Relaxed structures: amorphous Si57Y30Al13 oxide

A learned potential made each cell by melting and quenching, and DFT then relaxed it at 0 K.

A cell of the glass, with its volume free (Al5O66Si21Y11), relaxed in r2SCAN+rVV10:
103
Lattice="10.951 0 0 0 10.951 0 0 0 10.951" pbc="T T T"
O 3.347 6.322 0.037
O 9.622 9.175 0.039
O 0.858 7.775 0.11
Al 7.721 5.928 0.231
O 2.964 10.336 0.207
O 1.347 4.496 0.286
O 9.342 6.592 0.271
O 8.086 4.225 0.543
O 10.363 0.733 0.572
O 3.912 3.801 0.666
Si 10.265 7.842 0.672
O 5.069 0.841 0.886
O 6.553 6.728 1.15
Si 3.565 0.273 1.396
Y 3.383 8.135 1.414
O 6.257 9.418 1.581
O 2.849 1.656 1.899
O 10.807 2.986 1.894
Si 0.841 4.227 1.879
Si 9.638 0.8 1.964
Si 3.489 3.144 2.074
O 8.818 10.319 2.082
O 8.367 1.789 2.227
Si 6.454 7.927 2.167
O 10.269 8.189 2.287
Y 6.68 0.257 2.596
O 10.933 5.395 2.615
Y 8.968 3.927 2.665
O 2.286 4.051 2.678
O 3.613 10.303 2.717
O 4.825 3.036 3.017
O 5.041 7.663 2.956
O 7.85 7.908 3.024
Si 8.987 9.048 3.105
O 10.687 0.666 3.206
O 2.384 7.4 3.285
O 7.401 5.183 3.446
Y 0.314 7.085 4.016
O 7.838 10.129 4.247
O 5.483 0.456 4.485
O 9.93 9.022 4.504
Si 10.505 1.377 4.627
Si 4.838 3.397 4.613
O 9.599 2.707 4.691
Y 3.283 0.35 4.755
O 5.156 4.997 4.802
Si 6.758 5.513 4.84
Y 3.977 7.334 4.787
O 1.102 1.46 5.207
O 3.515 2.844 5.281
O 9.724 6.364 5.414
O 6.03 2.705 5.548
O 6.486 7.01 5.463
Si 8.876 9.935 5.468
O 3.29 9.292 5.589
O 9.749 0.349 5.71
O 7.747 4.652 5.918
Si 5.879 1.053 5.957
O 1.228 7.555 6.166
Si 9.049 5.535 6.541
O 1.561 4.734 6.615
O 7.268 0.792 6.671
O 8.333 9.07 6.678
O 4.507 0.878 6.813
Y 8.64 2.494 6.775
Al 2.066 9.024 6.809
Si 1.089 1.338 6.876
Al 7.15 7.842 6.882
Si 1.81 6.243 7.042
O 3.396 6.645 6.967
O 1.559 10.734 7.018
O 10.701 2.053 7.356
O 9.824 4.503 7.455
Y 4.103 3.166 7.566
O 7.972 6.344 7.618
O 2.218 2.176 7.663
O 5.485 5.012 7.702
O 5.79 8.301 7.905
Si 6.939 5.141 8.36
Y 0.692 3.866 8.513
O 7.587 3.675 8.606
O 1.175 6.332 8.563
O 10.353 8.551 8.641
O 2.302 8.817 8.574
Y 2.892 0.156 9.039
Y 4.389 6.652 8.977
O 9.468 0.069 9.134
O 3.044 4.459 9.193
Al 0.906 7.918 9.29
O 7.672 9.022 9.401
Si 6.051 9.083 9.371
Si 9.254 9.428 9.444
O 5.553 10.637 9.425
O 4.435 1.895 9.456
O 1.027 1.062 9.576
O 6.679 5.913 9.734
O 9.789 2.607 9.78
Si 10.435 1.105 9.969
Al 8.131 3.044 10.222
Si 5.597 1.107 10.255
O 5 8.298 10.297
O 7.06 1.694 10.43
Si 2.907 4.784 10.781

A cell of the glass, with its volume free (Al5O66Si21Y11), relaxed in r2SCAN+rVV10:
103
Lattice="11.1285 0 0 0 11.1285 0 0 0 11.1285" pbc="T T T"
O 6.568 4.934 0.026
Si 5.423 3.817 0.113
Si 4.866 10.811 0.311
Si 5.076 7.599 0.437
O 8.203 2.253 0.537
O 4.631 9.197 0.611
O 3.668 6.861 0.779
O 6.333 11.119 0.893
Y 1.887 9.619 1.031
O 1.164 0.491 1.117
Si 2.398 1.48 1.134
Al 9.601 10.257 1.13
O 3.683 0.394 1.223
O 10.995 9.286 1.416
O 5.149 3.12 1.507
O 8.508 8.921 1.596
O 1.246 6.873 1.69
O 6.034 7.165 1.671
Si 8.951 1.981 1.913
O 10.513 2.462 1.855
Y 10.048 7.373 1.952
O 8.927 0.349 2.229
Si 2.813 6.779 2.173
O 2.098 2.621 2.259
O 8.351 6.048 2.55
Y 7.012 9.93 2.642
O 3.003 8.313 2.847
Si 0.588 2.627 2.923
Si 6.84 6.508 2.932
O 8.275 2.853 3.142
O 3.115 5.591 3.147
Y 5.967 2.945 3.411
O 6.292 0.646 3.729
O 0.241 4.002 3.71
O 0.595 1.37 3.949
O 6.342 5.253 3.858
O 6.775 7.874 3.862
O 10.521 6.787 4.043
Y 9.178 4.603 4.101
O 1.448 9.936 4.092
Si 2.52 8.708 4.395
Y 1.783 5.333 4.802
Si 1.216 0.229 4.867
O 4.563 2.803 4.965
O 3.82 9.424 5.094
O 7.607 9.958 5.054
Si 6.778 0.231 5.205
O 1.973 7.455 5.169
O 2.703 0.632 5.454
Al 7.386 8.269 5.469
O 8.453 6.799 5.608
Si 10.115 6.801 5.607
O 7.769 1.319 5.799
O 7.896 3.947 5.94
O 0.105 0.033 6.035
Si 3.872 10.763 6.018
O 2.146 3.541 6.101
O 10.721 5.352 6.082
O 5.473 11.121 6.144
Si 3.791 3.491 6.197
O 4.169 5.082 6.172
Y 6.21 5.697 6.229
O 10.47 8.08 6.51
Si 8.208 2.561 6.72
O 6.271 7.899 6.752
O 9.86 2.323 6.852
Si 10.692 0.907 7.275
O 4.415 2.697 7.55
O 3.584 10.56 7.576
Y 0.426 3.823 7.718
O 1.204 8.869 8.046
O 9.602 0.068 8.077
O 0.801 1.512 8.087
O 7.371 2.413 8.106
Si 10.947 8.068 8.054
O 6.166 4.988 8.332
Al 5.829 3.273 8.437
Y 5.426 9.225 8.372
O 11.035 6.539 8.631
Y 2.89 1.135 8.827
O 2.276 3.587 8.813
O 3.67 8.217 8.925
O 7.425 10.144 8.947
O 9.823 8.757 8.989
O 10.117 4.249 9.244
Si 9.023 10.127 9.155
O 8.391 6.336 9.339
Si 2.278 8.882 9.274
Si 9.857 5.775 9.611
Al 6.773 5.923 9.74
O 4.929 0.048 9.871
O 2.299 10.352 9.995
O 5.715 2.669 10.079
Y 7.266 1.067 10.228
O 5.864 7.422 10.16
Si 2.62 3.903 10.333
O 1.562 7.996 10.469
O 4.087 4.503 10.588
O 9.236 10.795 10.621
O 2.68 2.299 10.873
O 1.548 4.846 10.998
O 10.386 6.314 11.09
Al 1.033 6.461 11.098

A cell of the glass, with its volume free (Al5O66Si21Y11), relaxed in r2SCAN+rVV10:
103
Lattice="11.0249 0 0 0 11.0249 0 0 0 11.0249" pbc="T T T"
Si 10.581 6.868 0.042
Si 7.045 7.553 0.246
Si 4.657 1.164 0.545
O 5.514 8.01 0.535
O 0.761 5.91 0.634
O 2.778 7.739 0.582
O 4.867 10.569 0.627
O 10.301 3.732 0.71
O 9.824 10.547 0.85
Al 2.782 5.806 0.977
O 7.168 6.089 1.003
Y 10.172 1.578 1.111
O 10.331 8.065 1.105
Si 5.998 4.988 1.28
O 7.784 8.541 1.308
Si 0.397 4.57 1.52
O 1.975 4.124 1.608
O 4.554 5.531 1.794
O 4.422 1.825 1.972
Al 9.2 9.39 1.953
Si 2.623 8.238 2.135
O 1.609 9.517 2.057
O 6.78 3.945 2.312
Y 5.885 9.43 2.272
O 0.861 1.326 2.482
O 2.278 6.709 2.723
O 7.902 10.476 2.795
O 3.985 8.568 2.925
Y 2.703 2.532 2.996
O 10.851 4.936 2.987
O 9.038 1.952 3.158
Al 0.993 10.756 3.182
O 6.48 1.449 3.422
O 10.38 9.919 3.49
Si 6.243 3.044 3.627
Si 7.976 0.822 3.667
O 4.779 3.654 3.831
Y 4.333 6.379 3.899
Y 9.169 4.106 4.108
O 6.129 7.653 4.248
O 2.281 0.137 4.303
O 2.483 4.293 4.549
Y 1.158 6.036 4.714
O 8.566 8.415 4.717
O 7.998 5.792 4.864
O 0.122 7.85 4.866
Si 10.089 9.004 4.854
O 7.16 3.374 4.954
Si 7.457 7.287 5.103
O 8.194 0.447 5.227
Al 3.909 3.767 5.382
O 3.686 2.048 5.516
O 3.05 6.99 5.488
Si 2.619 0.849 5.709
O 10.525 4.731 5.707
O 4.902 5.056 6.04
O 1.228 1.602 6.121
O 5.842 0.02 6.192
O 10.192 9.971 6.166
Si 7.432 10.987 6.57
O 6.973 7.087 6.737
O 3.255 10.812 6.747
Y 6.925 4.692 6.838
Y 4.384 7.15 7.13
O 7.636 9.54 7.172
Si 10.688 4.897 7.314
Si 4.751 10.744 7.367
O 0.586 6.254 7.547
Si 0.818 2.18 7.575
Si 10.286 9.336 7.657
O 7.919 0.902 7.81
O 10.329 1.72 7.791
O 0.766 3.781 7.781
O 0.836 8.959 7.834
O 9.493 7.964 7.902
O 9.213 4.729 7.994
O 4.885 9.265 8.043
Al 7.77 8.071 8.052
O 5.059 0.91 8.424
Si 1.21 7.486 8.419
O 1.954 1.591 8.539
O 6.888 3.185 8.555
O 5.344 5.802 8.613
O 2.8 7.45 8.621
Si 9.26 0.962 8.719
O 4.394 3.351 8.933
O 9.918 10.442 8.861
Si 5.625 2.278 9.108
Si 4.645 4.79 9.666
O 7.309 7.754 9.697
O 0.428 7.619 9.879
O 2.447 10.299 9.905
Si 2.132 0.878 9.965
Y 8.559 4.066 10.026
O 9.036 1.825 10.067
Y 4.081 8.871 10.14
O 3.356 5.315 10.424
O 9.381 6.008 10.538
O 0.713 0.909 10.714
O 5.884 1.789 10.658
O 3.304 1.589 10.77
O 5.85 4.412 10.793
Y 0.488 9.7 10.901

A cell of the glass, with its volume free (Al4O66Si21Y12), relaxed in r2SCAN+rVV10:
103
Lattice="11.0419 0 0 0 11.0419 0 0 0 11.0419" pbc="T T T"
O 7.005 9.038 0.136
O 4.68 7.627 0.206
Al 7.713 1.364 0.456
O 2.731 10.836 0.488
O 0.15 1.237 0.551
Y 0.004 3.511 0.594
O 2.509 2.353 0.672
O 5.978 0.532 0.952
O 2.161 8.372 0.976
Y 0.076 7.427 1.12
Y 4.652 3.042 1.161
O 6.888 2.747 1.392
O 8.554 0.204 1.512
Al 3.824 8.165 1.624
O 10.278 9.189 2.068
O 9.456 3.188 2.191
O 7.709 5.073 2.153
O 0.169 5.477 2.203
Y 6.734 9.618 2.194
O 6.531 7.424 2.265
Si 7.903 3.489 2.407
O 4.555 9.541 2.406
Y 1.698 0.89 2.45
Si 9.633 10.567 2.541
O 5.133 5.076 2.698
O 0.868 2.967 2.796
Si 6.579 5.981 2.817
O 3.937 1.816 2.871
O 2.59 4.757 3.108
O 3.625 7.217 3.12
O 10.641 0.611 3.228
Si 0.971 4.554 3.25
Si 3.814 5.685 3.518
O 8.509 10.122 3.75
O 7.647 2.983 3.936
O 2.014 9.578 3.948
Y 10.07 2.543 4.196
Si 3.99 1.638 4.452
O 6.853 5.943 4.468
Y 4.128 9.115 4.522
O 6.307 8.657 4.578
O 0.263 4.567 4.696
O 2.492 1.175 4.865
O 5.002 0.405 4.983
O 10.629 9.566 5.002
O 4.027 5.607 5.117
O 8.742 7.74 5.097
Si 9.052 9.403 5.145
O 4.506 3.043 5.183
Si 7.096 7.408 5.223
Si 1.115 9.178 5.23
O 1.126 7.613 5.719
Y 6.886 3.641 5.865
O 8.983 4.309 5.944
Si 3.985 4.332 6.123
Y 10.436 6.163 6.23
O 9.563 1.845 6.318
O 1.726 9.994 6.533
O 8.535 10.004 6.494
Al 2.29 0.607 6.603
O 2.491 4.154 6.638
O 4.102 8.328 6.617
Si 5.368 0.529 6.66
O 6.652 7.209 6.73
O 6.517 1.67 6.771
Si 9.609 3.283 7.041
O 3.905 0.848 7.243
O 1.27 1.857 7.157
O 5.197 4.496 7.172
O 6.029 10.244 7.291
Al 5.666 8.514 7.374
O 11.015 3.977 7.453
Si 1.485 3.34 7.633
Y 2.283 7.752 7.768
Y 8.295 0.536 7.881
O 9.056 6.208 7.939
O 8.522 3.118 8.243
O 0.457 6.504 8.249
O 3.199 6.001 8.857
O 5.827 7.822 9.001
O 2.015 3.599 9.137
Y 5.427 5.626 9.143
Si 10.121 6.265 9.145
O 9.983 0.473 9.199
O 2.598 8.994 9.423
O 1.618 0.86 9.526
O 6.987 0.91 9.803
Si 8.483 3.808 9.767
O 7.08 4.527 9.93
O 9.872 4.716 9.912
Si 2.625 4.934 9.965
O 4.969 10.024 9.961
Si 0.139 0.36 10.216
O 4.338 1.48 10.194
Si 5.574 0.379 10.437
O 10.057 7.239 10.399
Si 5.683 8.605 10.423
Si 2.764 1.201 10.609
O 4.08 4.492 10.643
O 0.461 9.844 10.668
O 8.86 2.603 10.776
Si 2.043 9.474 10.805
O 1.454 5.292 10.989
